Relaxed structures from a DFT study of Nb on C's site in SiC (P63mc)

They can include metastable forms and reference structures, such as a clean host or a free molecule. Learned potentials proposed many of the starting structures, and made any amorphous part.

A periodic cell (C47NbSi48, charge -1, net moment 2 μB), relaxed in HSE06:
96
Lattice="0 0 10.0772 9.2335 5.3309 0 0 10.6619 0" pbc="T T T"
Si 4.609 2.682 0.011
Si -0.001 5.347 0.006
Si 3.072 5.35 0.015
Si 6.168 5.347 0.01
Si 4.626 8.014 0.011
Si 3.061 10.677 0.014
Si 6.162 10.68 0.013
Nb 0.009 9.644 1.532
C 1.529 2.62 1.874
C 4.615 2.671 1.895
C 3.018 5.321 1.894
C 5.991 5.362 1.895
C 7.704 7.946 1.872
C 1.576 7.973 1.912
C 4.62 8.006 1.896
C 6.216 10.646 1.892
C 3.244 10.695 1.9
C 9.232 10.658 1.887
C 7.652 13.313 1.915
Si 0.003 1.488 2.396
Si 3.087 1.782 2.516
Si 1.506 4.402 2.505
Si 4.529 4.441 2.522
Si 3.075 7.097 2.527
Si 6.144 7.113 2.513
Si 7.726 9.728 2.505
Si 4.708 9.775 2.522
Si 6.151 12.428 2.526
Si 9.23 12.425 2.572
Si 7.33 4.412 2.726
Si 1.906 9.744 2.733
C 0 1.736 4.363
C 1.527 4.435 4.399
C 4.589 4.43 4.418
C 3.089 7.085 4.424
C 6.154 7.096 4.413
C 4.644 9.76 4.418
C 7.706 9.765 4.4
C 3.079 12.427 4.416
C 6.143 12.416 4.423
C 7.61 4.415 4.55
C -0.001 7.114 4.451
C 1.625 9.745 4.554
Si 1.516 2.649 4.992
Si 0 5.322 5.039
Si 3.062 5.316 5.044
Si 4.624 7.987 5.042
Si 7.718 7.98 4.992
Si 0.001 10.641 4.995
Si 6.173 10.647 5.044
Si 4.611 13.318 5.043
Si 6.097 5.333 5.087
Si 1.567 7.973 5.083
Si 3.138 10.663 5.09
Si 7.668 13.305 5.082
C -0.001 0.019 6.903
C 1.538 2.694 6.877
C 4.617 2.674 6.932
C 0 5.338 6.929
C 3.067 5.341 6.934
C 6.111 5.347 6.941
C 4.617 8.006 6.931
C 7.695 8.025 6.876
C 3.123 10.676 6.944
C 6.167 10.672 6.934
C 1.544 7.995 6.954
C 7.69 13.327 6.953
Si 1.577 0.928 7.479
Si 0.001 3.559 7.542
Si 7.657 6.259 7.477
Si 0.001 8.9 7.549
Si 3.074 3.565 7.555
Si 6.149 3.57 7.564
Si 1.532 6.224 7.576
Si 4.596 6.238 7.584
Si 3.086 8.9 7.565
Si 6.162 8.896 7.553
Si 4.638 11.568 7.587
Si 7.703 11.556 7.577
C 1.619 0.98 9.328
C 7.616 6.308 9.327
C 0.001 3.57 9.444
C 3.084 3.586 9.449
C 0.002 8.901 9.404
C 6.154 8.916 9.447
C 6.139 3.578 9.453
C 1.535 6.234 9.463
C 4.609 6.239 9.471
C 3.096 8.907 9.455
C 4.626 11.569 9.473
C 7.701 11.568 9.464
Si 0 0.202 9.738
Si 1.552 2.692 10.072
Si 1.57 8.021 10.064
Si 7.681 8.021 10.07
Si 7.663 13.354 10.066

A periodic cell (C47NbSi48, charge +3), relaxed in HSE06:
96
Lattice="0 0 10.0772 9.2335 5.3309 0 0 10.6619 0" pbc="T T T"
Si 1.516 2.702 0.036
Si 4.593 2.68 0.023
Si 3.066 5.333 0.021
Si 6.116 5.327 0.023
Si 4.627 8.004 0.011
Si 7.694 8.021 0.029
Si 6.143 10.672 0.018
Si 9.212 10.673 0.023
Nb 0.344 10.152 1.148
C 1.544 2.72 1.913
C 4.604 2.694 1.906
C 3.044 5.37 1.9
C 6.093 5.372 1.908
C 4.606 8.04 1.897
C 7.691 8.004 1.906
C 1.51 8.073 1.888
C 2.985 10.694 1.907
C 6.142 10.703 1.901
C 9.211 10.698 1.905
C 7.734 13.416 1.88
Si 0.024 1.747 2.516
Si 1.516 4.481 2.539
Si 4.569 4.471 2.54
Si 3.088 7.13 2.521
Si 6.139 7.145 2.533
Si 4.619 9.799 2.533
Si 7.684 9.789 2.535
Si 6.145 12.487 2.528
Si 9.22 12.459 2.547
Si 3.057 1.828 2.55
Si 7.588 4.523 2.624
Si 1.777 9.664 2.903
C 3.068 1.79 4.441
C 1.524 4.464 4.428
C 4.595 4.457 4.426
C 3.072 7.122 4.413
C 6.142 7.129 4.423
C 9.23 7.114 4.446
C 4.607 9.797 4.423
C 7.685 9.794 4.422
C 6.147 12.462 4.413
C 9.228 12.464 4.435
C 7.672 4.468 4.492
C 1.567 9.767 4.664
Si 1.532 2.693 5.039
Si 3.063 5.341 5.048
Si 6.108 5.36 5.048
Si 4.609 8.015 5.047
Si 7.681 8.023 5.024
Si 6.154 10.684 5.043
Si 7.674 13.33 5.043
Si 4.611 2.687 5.051
Si 9.211 5.364 5.072
Si 1.549 7.944 5.105
Si 3.131 10.706 5.118
Si 9.221 10.673 5.051
C 1.534 2.703 6.935
C 4.609 2.679 6.942
C 3.062 5.341 6.938
C 6.096 5.34 6.926
C 4.607 8.011 6.934
C 7.673 8.044 6.916
C 6.142 10.681 6.936
C 9.219 10.67 6.941
C 7.66 13.318 6.923
C 1.56 7.962 6.959
C 3.111 10.679 6.979
C 9.21 5.35 7.059
Si 1.647 0.974 7.521
Si 7.524 6.321 7.492
Si 9.227 14.077 7.48
Si 3.083 3.58 7.576
Si 6.132 3.566 7.57
Si 1.53 6.189 7.586
Si 4.574 6.24 7.578
Si 3.088 8.888 7.574
Si 6.132 8.918 7.571
Si 9.22 8.905 7.577
Si 7.679 11.541 7.571
Si 4.639 11.581 7.598
Si 9.161 5.363 8.966
C 7.642 6.238 9.442
C 9.231 14.181 9.37
C 1.506 0.892 9.473
C 3.062 3.559 9.467
C 6.138 3.566 9.461
C 1.526 6.21 9.475
C 4.599 6.23 9.47
C 3.086 8.887 9.458
C 6.156 8.897 9.465
C 9.22 8.896 9.469
C 4.598 11.563 9.49
C 7.679 11.562 9.465
Si 1.582 7.969 10.041
Si 3.074 10.648 10.075
Si 7.654 13.328 10.06

A periodic cell (C47NbSi48, charge +3, net moment 2 μB), relaxed in DD-RSH-CAM:
96
Lattice="0 0 10.0772 9.2335 5.3309 0 0 10.6619 0" pbc="T T T"
Si 1.518 2.681 0.033
Si 4.592 2.676 0.018
Si 3.062 5.336 0.021
Si 6.118 5.32 0.027
Si 4.626 8.006 0.019
Si 7.702 8.009 0.033
Si 3.099 10.653 0.025
Si 6.155 10.664 0.019
Si 9.225 10.673 0.019
Nb 9.229 15.255 1.196
C 1.528 2.661 1.914
C 4.612 2.716 1.901
C 3.014 5.378 1.9
C 6.048 5.381 1.92
C 4.607 8.048 1.901
C 7.694 7.983 1.914
C 1.482 8.118 1.876
C 3.164 10.716 1.917
C 6.197 10.705 1.899
C 9.225 10.698 1.901
C 7.732 13.443 1.872
Si 3.093 1.822 2.545
Si 1.508 4.462 2.537
Si 4.536 4.485 2.542
Si 6.122 7.15 2.545
Si 3.067 7.161 2.52
Si 4.676 9.815 2.541
Si 7.709 9.787 2.538
Si 6.149 12.492 2.518
Si 9.231 7.05 2.564
Si 9.223 12.468 2.553
Si 7.451 4.513 2.735
Si 1.771 9.847 2.741
C 3.075 1.797 4.436
C 1.524 4.461 4.425
C 4.591 4.463 4.43
C 3.069 7.131 4.407
C 6.141 7.128 4.435
C 4.624 9.794 4.428
C 7.693 9.791 4.425
C 6.145 12.46 4.405
C 9.224 12.471 4.433
C 9.226 7.113 4.465
C 7.648 4.464 4.556
C 1.567 9.797 4.557
Si 1.54 2.693 5.041
Si 3.058 5.351 5.046
Si 7.678 8.023 5.041
Si 6.159 10.681 5.045
Si 9.226 10.675 5.049
Si 4.61 2.689 5.05
Si 6.09 5.369 5.086
Si 9.224 5.358 5.074
Si 1.551 7.985 5.059
Si 4.608 8.02 5.051
Si 3.129 10.702 5.087
Si 7.664 13.316 5.057
C 1.541 2.705 6.931
C 4.61 2.68 6.939
C 3.064 5.346 6.936
C 1.56 7.979 6.925
C 4.607 8.011 6.939
C 7.677 8.034 6.931
C 6.153 10.676 6.935
C 9.226 10.669 6.939
C 7.657 13.309 6.924
C 6.096 5.345 6.951
C 3.123 10.675 6.951
C 9.226 5.348 7.064
Si 1.677 0.976 7.514
Si 7.545 6.304 7.516
Si 9.225 14.077 7.469
Si 3.084 3.583 7.577
Si 6.131 3.564 7.568
Si 1.533 6.205 7.572
Si 4.573 6.246 7.591
Si 3.088 8.895 7.569
Si 6.136 8.913 7.576
Si 9.227 8.902 7.579
Si 7.686 11.535 7.57
Si 4.647 11.576 7.59
Si 9.23 5.37 8.987
C 9.223 14.152 9.336
C 3.059 3.558 9.472
C 6.129 3.564 9.456
C 1.531 6.221 9.465
C 4.603 6.23 9.481
C 7.671 6.211 9.467
C 3.091 8.896 9.458
C 6.163 8.886 9.471
C 9.227 8.89 9.473
C 1.554 11.547 9.463
C 7.688 11.548 9.463
C 4.618 11.561 9.48
Si 1.582 7.986 10.031
Si 7.633 13.313 10.03

A periodic cell (C47NbSi48, charge +2, net moment 1 μB), relaxed in DD-RSH-CAM:
96
Lattice="0 0 10.0772 9.2335 5.3309 0 0 10.6619 0" pbc="T T T"
Si 4.604 2.688 0.024
Si 6.144 5.339 0.039
Si 3.073 5.351 0.026
Si 1.553 8.012 0.036
Si 4.61 8.005 0.024
Si 7.689 8.045 0.036
Si 6.145 10.691 0.027
Si 9.213 10.695 0.024
Si 7.671 13.356 0.039
Nb 0.553 0.347 1.202
C 1.466 2.608 1.881
C 4.58 2.673 1.905
C 3.051 5.299 1.906
C 6.141 5.352 1.915
C 1.536 7.926 1.927
C 4.569 8 1.907
C 7.608 8.073 1.927
C 2.966 10.671 1.881
C 6.089 10.698 1.906
C 9.188 10.662 1.907
C 7.679 13.347 1.915
Si 3.043 1.786 2.547
Si 1.49 4.436 2.52
Si 4.604 4.443 2.536
Si 7.774 4.517 2.501
Si 3.066 7.06 2.544
Si 6.105 7.125 2.542
Si 4.561 9.778 2.52
Si 7.622 9.831 2.544
Si 9.198 12.43 2.543
Si 6.124 12.471 2.536
Si 9.078 7.283 2.748
Si 1.589 9.593 2.75
C 3.048 1.789 4.435
C 1.518 4.462 4.411
C 4.599 4.454 4.427
C 7.691 4.469 4.442
C 3.066 7.111 4.435
C 6.134 7.129 4.437
C 4.597 9.789 4.411
C 7.665 9.806 4.435
C 6.131 12.462 4.427
C 9.216 12.453 4.438
C 9.197 7.164 4.576
C 1.543 9.759 4.576
Si 3.065 5.339 5.049
Si 6.134 5.347 5.031
Si 6.13 10.691 5.049
Si 7.672 13.344 5.032
Si 1.537 2.718 5.065
Si 4.601 2.686 5.051
Si 9.207 5.345 5.067
Si 1.534 7.959 5.09
Si 4.596 8.013 5.052
Si 7.634 8.055 5.089
Si 3.097 10.678 5.065
Si 9.213 10.679 5.052
C 1.539 2.728 6.932
C 4.606 2.688 6.942
C 3.063 5.346 6.941
C 6.114 5.345 6.926
C 4.6 8.018 6.944
C 3.107 10.673 6.932
C 6.136 10.684 6.941
C 9.219 10.68 6.944
C 7.661 13.327 6.927
C 1.548 7.972 6.957
C 7.653 8.059 6.957
C 9.213 5.348 7.067
Si 1.655 0.984 7.477
Si 7.549 6.321 7.52
Si 9.223 14.082 7.52
Si 3.087 3.59 7.58
Si 6.139 3.573 7.58
Si 1.531 6.205 7.597
Si 4.584 6.243 7.578
Si 3.074 8.894 7.577
Si 6.114 8.929 7.597
Si 9.215 8.919 7.576
Si 4.628 11.584 7.58
Si 7.674 11.553 7.578
Si 9.213 5.348 9.006
C 1.597 0.951 9.338
C 3.076 3.583 9.47
C 6.149 3.579 9.473
C 1.53 6.239 9.487
C 4.614 6.236 9.472
C 7.679 6.263 9.459
C 0.005 8.893 9.459
C 3.074 8.896 9.465
C 6.142 8.911 9.487
C 9.217 8.92 9.465
C 4.615 11.578 9.47
C 7.683 11.583 9.472
Si 1.525 2.727 10.048
Si 3.099 10.662 10.049

A periodic cell (C47NbSi48, charge +1), relaxed in DD-RSH-CAM:
96
Lattice="0 0 10.0772 9.2335 5.3309 0 0 10.6619 0" pbc="T T T"
Si 0.011 5.343 0.023
Si 3.102 5.325 0.025
Si 6.176 5.321 0.036
Si 1.583 7.994 0.045
Si 4.642 7.982 0.023
Si 7.725 8.019 0.045
Si 6.172 10.669 0.025
Si 4.633 13.325 0.022
Si 7.706 13.332 0.036
Nb 0.586 10.992 1.188
C 1.514 2.606 1.885
C 3.091 5.273 1.905
C 6.176 5.333 1.913
C 1.583 7.879 1.931
C 4.602 7.977 1.905
C 7.624 8.076 1.93
C 9.22 10.642 1.905
C 3.022 10.654 1.884
C 6.12 10.684 1.905
C 4.615 13.315 1.903
C 7.715 13.324 1.913
Si 1.526 4.41 2.514
Si 4.641 4.421 2.529
Si 3.105 7.031 2.542
Si 0.003 7.076 2.538
Si 6.139 7.109 2.537
Si 4.59 9.761 2.514
Si 7.651 9.818 2.542
Si 3.07 12.423 2.543
Si 6.158 12.452 2.53
Si 7.824 15.166 2.486
Si 9.105 7.247 2.701
Si 1.604 9.575 2.703
C 1.551 4.443 4.409
C 4.633 4.431 4.424
C 0.015 7.101 4.435
C 3.103 7.086 4.434
C 6.167 7.107 4.434
C 4.633 9.766 4.409
C 7.698 9.789 4.434
C 3.079 12.428 4.433
C 6.164 12.441 4.424
C 7.724 15.11 4.434
C 9.228 7.146 4.551
C 1.578 9.732 4.552
Si 3.098 5.316 5.047
Si 6.17 5.324 5.026
Si 4.631 7.991 5.05
Si 0.012 10.657 5.048
Si 6.163 10.669 5.047
Si 4.631 13.324 5.046
Si 7.706 13.325 5.026
Si 1.562 2.693 5.054
Si 0.013 5.328 5.05
Si 1.569 7.942 5.079
Si 7.673 8.032 5.079
Si 3.124 10.651 5.054
C 1.567 2.703 6.925
C 0.017 5.327 6.942
C 3.094 5.322 6.94
C 6.148 5.324 6.922
C 1.58 7.951 6.949
C 4.633 7.995 6.942
C 7.686 8.037 6.948
C 3.134 10.649 6.925
C 6.167 10.663 6.939
C 4.638 13.327 6.939
C 7.694 13.306 6.922
C 0.01 10.656 7.068
Si 7.59 6.296 7.52
Si 0.025 8.738 7.52
Si 1.674 11.616 7.48
Si 0.012 3.564 7.575
Si 3.115 3.563 7.579
Si 1.563 6.186 7.597
Si 4.618 6.219 7.577
Si 3.104 8.872 7.575
Si 6.149 8.905 7.596
Si 7.705 11.533 7.577
Si 4.654 11.559 7.578
Si 6.172 14.213 7.577
Si 0.002 10.652 9.064
C 1.637 11.596 9.329
C 7.69 6.256 9.444
C 0.039 8.846 9.444
C 0.012 3.571 9.463
C 3.104 3.558 9.467
C 1.563 6.216 9.486
C 4.643 6.212 9.469
C 3.108 8.869 9.464
C 6.175 8.891 9.486
C 4.642 11.553 9.467
C 7.711 11.559 9.47
C 6.181 14.218 9.47
Si 1.548 2.698 10.058
Si 3.12 10.637 10.057

A periodic cell (C47NbSi48, charge -1), relaxed in DD-RSH-CAM:
96
Lattice="0 0 10.0772 9.2335 5.3309 0 0 10.6619 0" pbc="T T T"
Si 4.609 2.678 0.007
Si 3.07 5.347 0.008
Si 6.14 5.359 0.002
Si 6.146 10.695 0.005
Si 9.221 10.682 0.006
Si 7.692 13.374 0.017
C 4.679 7.985 1.844
Nb 0.4 9.767 1.81
C 3.066 10.716 1.813
C 1.531 2.677 1.873
C 3.049 5.312 1.889
C 6.03 5.355 1.889
C 1.569 7.843 1.853
C 7.707 7.969 1.875
C 9.211 10.648 1.89
C 6.174 10.678 1.888
C 4.625 13.319 1.896
C 7.731 13.373 1.905
Si 0.008 1.63 2.451
Si 3.053 1.779 2.494
Si 1.512 4.436 2.506
Si 4.553 4.432 2.518
Si 0.004 7.076 2.546
Si 3.149 7.091 2.539
Si 6.163 7.111 2.498
Si 7.691 9.746 2.506
Si 4.62 9.75 2.518
Si 6.175 12.454 2.53
Si 7.476 4.503 2.638
Si 2.383 9.3 2.884
C 3.055 1.784 4.399
C 4.577 4.443 4.414
C 1.512 4.454 4.401
C 3.068 7.089 4.443
C 6.138 7.114 4.404
C 9.211 7.114 4.394
C 4.628 9.801 4.426
C 7.679 9.779 4.402
C 6.143 12.448 4.425
C 9.205 12.442 4.438
C 7.59 4.443 4.506
C 1.496 9.755 4.455
Si 1.506 2.677 5.001
Si 4.597 2.672 5.033
Si 3.049 5.321 5.05
Si 9.176 5.343 5
Si 4.607 8.012 5.034
Si 7.686 8.004 5.01
Si 6.16 10.677 5.047
Si 9.211 10.661 5.038
Si 6.086 5.348 5.071
Si 1.512 7.97 5.091
Si 3.08 10.688 5.057
Si 7.665 13.338 5.075
C 1.528 2.705 6.883
C 4.607 2.684 6.924
C 3.059 5.341 6.933
C 6.109 5.355 6.938
C 9.213 5.357 6.907
C 4.611 8.018 6.922
C 7.679 8.03 6.894
C 3.077 10.68 6.92
C 6.157 10.691 6.933
C 9.216 10.678 6.927
C 1.525 8.006 6.963
C 7.694 13.353 6.965
Si 1.536 0.938 7.489
Si 7.654 6.261 7.507
Si 9.221 8.901 7.545
Si 3.066 3.57 7.556
Si 6.143 3.579 7.57
Si 1.524 6.219 7.568
Si 4.588 6.244 7.569
Si 0.001 8.928 7.592
Si 3.076 8.902 7.556
Si 6.151 8.914 7.551
Si 4.616 11.574 7.562
Si 7.69 11.575 7.581
C 1.565 0.979 9.333
C 3.084 3.581 9.449
C 1.532 6.218 9.444
C 7.619 6.298 9.37
C 3.086 8.903 9.439
C 6.153 8.93 9.439
C 9.226 8.909 9.443
C 4.609 11.572 9.444
C 6.15 3.583 9.465
C 4.597 6.242 9.451
C 0.012 8.933 9.505
C 7.694 11.588 9.469
Si 9.206 5.528 9.903
Si 3.033 10.691 10.044
Si 1.544 2.701 10.066
Si 1.569 7.989 10.062
Si 4.632 8.017 10.064
Si 7.675 8.033 10.07

A periodic cell (C47NbSi48, net moment 1 μB), relaxed in DD-RSH-CAM:
96
Lattice="0 0 10.0772 9.2335 5.3309 0 0 10.6619 0" pbc="T T T"
Si 4.602 2.664 0.01
Si 3.057 5.318 0.012
Si 1.528 7.988 0
Si 4.603 7.981 0.01
Si 7.67 7.996 0.001
Si 6.139 10.663 0.014
Si 9.209 10.659 0.013
Si 7.674 13.311 0.001
Nb 0.846 11.053 1.5
C 1.53 2.656 1.898
C 3.086 5.283 1.892
C 6.175 5.342 1.875
C 1.574 7.886 1.892
C 4.601 7.983 1.895
C 7.599 8.092 1.891
C 3.107 10.637 1.915
C 6.132 10.697 1.895
C 9.222 10.654 1.898
C 4.611 13.322 1.891
C 7.717 13.344 1.88
Si 7.865 4.546 2.425
Si 1.531 4.426 2.526
Si 4.642 4.43 2.511
Si 3.104 7.034 2.522
Si 6.133 7.106 2.517
Si 4.627 9.768 2.532
Si 7.651 9.832 2.525
Si 9.225 12.427 2.524
Si 6.162 12.471 2.515
Si 3.084 12.433 2.567
Si 9.086 7.381 2.717
Si 1.795 9.478 2.814
C 1.539 4.446 4.42
C 4.615 4.43 4.401
C 7.711 4.453 4.377
C 0.005 7.108 4.422
C 3.088 7.085 4.419
C 6.152 7.109 4.413
C 4.632 9.77 4.427
C 7.684 9.796 4.417
C 3.064 12.426 4.448
C 6.149 12.447 4.407
C 9.208 7.172 4.54
C 1.601 9.71 4.606
Si 4.616 2.665 5.042
Si 3.085 5.315 5.042
Si 6.161 5.316 4.996
Si 4.618 7.989 5.044
Si 0.001 10.66 5.01
Si 6.154 10.678 5.045
Si 9.23 10.664 5.043
Si 7.69 13.345 5.005
Si 1.54 2.687 5.08
Si 1.558 7.929 5.109
Si 7.654 8.039 5.076
Si 3.117 10.653 5.103
C 4.605 2.662 6.931
C 3.064 5.314 6.932
C 6.116 5.314 6.877
C 9.205 5.324 6.918
C 4.602 7.991 6.933
C 7.655 8.031 6.93
C 6.138 10.667 6.935
C 9.22 10.654 6.933
C 7.669 13.314 6.894
C 1.53 2.667 6.952
C 1.542 7.948 6.96
C 3.082 10.659 6.969
Si 1.527 0.884 7.542
Si 6.146 3.552 7.546
Si 7.616 6.245 7.46
Si 9.217 14.165 7.491
Si 3.073 3.546 7.574
Si 1.527 6.187 7.586
Si 4.598 6.209 7.553
Si 3.068 8.87 7.57
Si 6.125 8.896 7.578
Si 9.212 8.883 7.564
Si 7.679 11.546 7.558
Si 4.612 11.558 7.579
C 7.538 6.276 9.309
C 1.525 0.886 9.405
C 6.141 3.552 9.447
C 4.578 6.211 9.449
C 9.207 14.133 9.363
C 3.064 3.546 9.463
C 1.52 6.202 9.473
C 3.066 8.868 9.46
C 6.128 8.894 9.468
C 9.205 8.884 9.458
C 7.673 11.54 9.453
C 4.607 11.556 9.467
Si 9.023 5.288 9.624
Si 1.508 2.676 10.06
Si 6.111 5.331 10.071
Si 3.09 10.635 10.056

A periodic cell (C47NbSi48, charge -1, net moment 2 μB), relaxed in DD-RSH-CAM:
96
Lattice="0 0 10.0772 9.2335 5.3309 0 0 10.6619 0" pbc="T T T"
Si 4.609 2.682 0.01
Si 0 5.346 0.006
Si 3.072 5.35 0.015
Si 6.168 5.346 0.01
Si 4.626 8.014 0.011
Si 3.061 10.675 0.014
Si 6.162 10.68 0.013
Nb 0.01 9.643 1.532
C 1.529 2.621 1.874
C 4.616 2.672 1.895
C 3.018 5.322 1.894
C 5.992 5.362 1.895
C 7.703 7.946 1.872
C 1.575 7.973 1.91
C 4.619 8.007 1.896
C 6.216 10.646 1.892
C 3.244 10.697 1.9
C 9.231 10.658 1.887
C 7.652 13.313 1.914
Si 0.003 1.491 2.397
Si 3.087 1.783 2.517
Si 1.506 4.403 2.504
Si 4.529 4.442 2.522
Si 3.075 7.098 2.527
Si 6.143 7.114 2.514
Si 7.725 9.729 2.504
Si 4.707 9.776 2.522
Si 6.151 12.428 2.526
Si 9.229 12.425 2.572
Si 7.329 4.41 2.726
Si 1.907 9.743 2.732
C 0 1.737 4.364
C 1.527 4.435 4.399
C 4.59 4.43 4.417
C 3.088 7.085 4.423
C 6.154 7.096 4.414
C 4.644 9.76 4.418
C 7.705 9.765 4.399
C 3.079 12.427 4.417
C 6.143 12.416 4.422
C 7.611 4.415 4.549
C -0.001 7.114 4.451
C 1.624 9.746 4.554
Si 1.516 2.65 4.993
Si 0 5.322 5.039
Si 3.062 5.316 5.043
Si 4.624 7.987 5.042
Si 7.717 7.98 4.992
Si 0.001 10.642 4.995
Si 6.172 10.647 5.044
Si 4.611 13.319 5.043
Si 6.098 5.333 5.087
Si 1.567 7.973 5.082
Si 3.138 10.663 5.09
Si 7.667 13.305 5.081
C -0.001 0.019 6.904
C 1.538 2.694 6.878
C 4.617 2.674 6.932
C 0 5.338 6.928
C 3.067 5.341 6.934
C 6.111 5.347 6.941
C 4.617 8.005 6.931
C 7.695 8.025 6.877
C 3.122 10.676 6.944
C 6.167 10.672 6.934
C 1.544 7.995 6.953
C 7.69 13.327 6.953
Si 1.578 0.929 7.481
Si 0.001 3.559 7.542
Si 7.657 6.259 7.479
Si 3.074 3.565 7.555
Si 6.149 3.57 7.564
Si 1.532 6.224 7.576
Si 4.597 6.238 7.584
Si 0.001 8.899 7.55
Si 3.086 8.899 7.565
Si 6.162 8.896 7.553
Si 4.638 11.568 7.587
Si 7.703 11.556 7.576
C 1.619 0.98 9.33
C 7.617 6.308 9.328
C 0.001 3.57 9.445
C 3.084 3.586 9.45
C 0.002 8.9 9.405
C 6.154 8.916 9.447
C 6.14 3.577 9.452
C 1.535 6.234 9.463
C 4.609 6.239 9.471
C 3.097 8.906 9.454
C 4.625 11.568 9.474
C 7.701 11.567 9.464
Si 0.001 0.2 9.736
Si 1.553 2.693 10.072
Si 1.571 8.02 10.063
Si 7.681 8.021 10.07
Si 7.663 13.354 10.065

A periodic cell (C47NbSi48, charge +3), relaxed in DD-RSH-CAM:
96
Lattice="0 0 10.0772 9.2335 5.3309 0 0 10.6619 0" pbc="T T T"
Si 1.516 2.702 0.035
Si 4.593 2.679 0.023
Si 3.066 5.334 0.021
Si 6.117 5.326 0.022
Si 4.627 8.004 0.011
Si 7.694 8.021 0.028
Si 6.143 10.672 0.018
Si 9.212 10.674 0.023
Nb 0.348 10.154 1.147
C 1.544 2.72 1.913
C 4.603 2.694 1.906
C 3.044 5.37 1.9
C 6.093 5.372 1.908
C 4.606 8.04 1.897
C 7.69 8.004 1.905
C 1.509 8.07 1.888
C 2.986 10.696 1.907
C 6.143 10.702 1.901
C 9.212 10.697 1.905
C 7.733 13.413 1.88
Si 0.023 1.748 2.517
Si 1.516 4.481 2.539
Si 4.569 4.471 2.54
Si 3.089 7.129 2.521
Si 6.139 7.144 2.533
Si 4.62 9.798 2.533
Si 7.684 9.789 2.536
Si 6.143 12.487 2.529
Si 9.219 12.458 2.547
Si 3.056 1.829 2.551
Si 7.589 4.522 2.621
Si 1.78 9.662 2.902
C 3.068 1.79 4.442
C 1.524 4.464 4.428
C 4.595 4.457 4.426
C 3.072 7.122 4.413
C 6.142 7.129 4.423
C 9.23 7.115 4.447
C 4.607 9.797 4.423
C 7.685 9.794 4.422
C 6.147 12.462 4.414
C 9.228 12.463 4.435
C 7.671 4.468 4.491
C 1.567 9.766 4.664
Si 1.532 2.694 5.04
Si 3.063 5.341 5.048
Si 6.108 5.36 5.048
Si 4.609 8.015 5.047
Si 7.681 8.023 5.024
Si 6.154 10.684 5.043
Si 7.674 13.33 5.043
Si 4.611 2.687 5.052
Si 9.211 5.364 5.07
Si 1.549 7.944 5.105
Si 3.13 10.706 5.118
Si 9.221 10.672 5.051
C 1.535 2.704 6.935
C 4.609 2.68 6.942
C 3.062 5.341 6.938
C 6.096 5.339 6.926
C 4.606 8.012 6.934
C 7.672 8.045 6.916
C 6.141 10.682 6.936
C 9.219 10.67 6.942
C 7.659 13.318 6.922
C 1.559 7.961 6.958
C 3.111 10.679 6.979
C 9.21 5.349 7.058
Si 1.646 0.973 7.521
Si 7.524 6.321 7.492
Si 9.226 14.077 7.481
Si 3.083 3.58 7.577
Si 6.133 3.566 7.57
Si 1.53 6.189 7.587
Si 4.574 6.24 7.578
Si 3.088 8.888 7.574
Si 6.132 8.918 7.571
Si 9.22 8.904 7.577
Si 7.679 11.541 7.571
Si 4.639 11.581 7.598
Si 9.16 5.363 8.967
C 7.641 6.239 9.443
C 9.231 14.181 9.371
C 1.507 0.893 9.474
C 3.062 3.559 9.468
C 6.138 3.566 9.461
C 1.526 6.21 9.475
C 4.599 6.23 9.47
C 3.087 8.887 9.458
C 6.156 8.898 9.465
C 9.221 8.896 9.469
C 4.598 11.563 9.49
C 7.679 11.562 9.465
Si 1.582 7.97 10.04
Si 3.073 10.648 10.074
Si 7.654 13.329 10.061
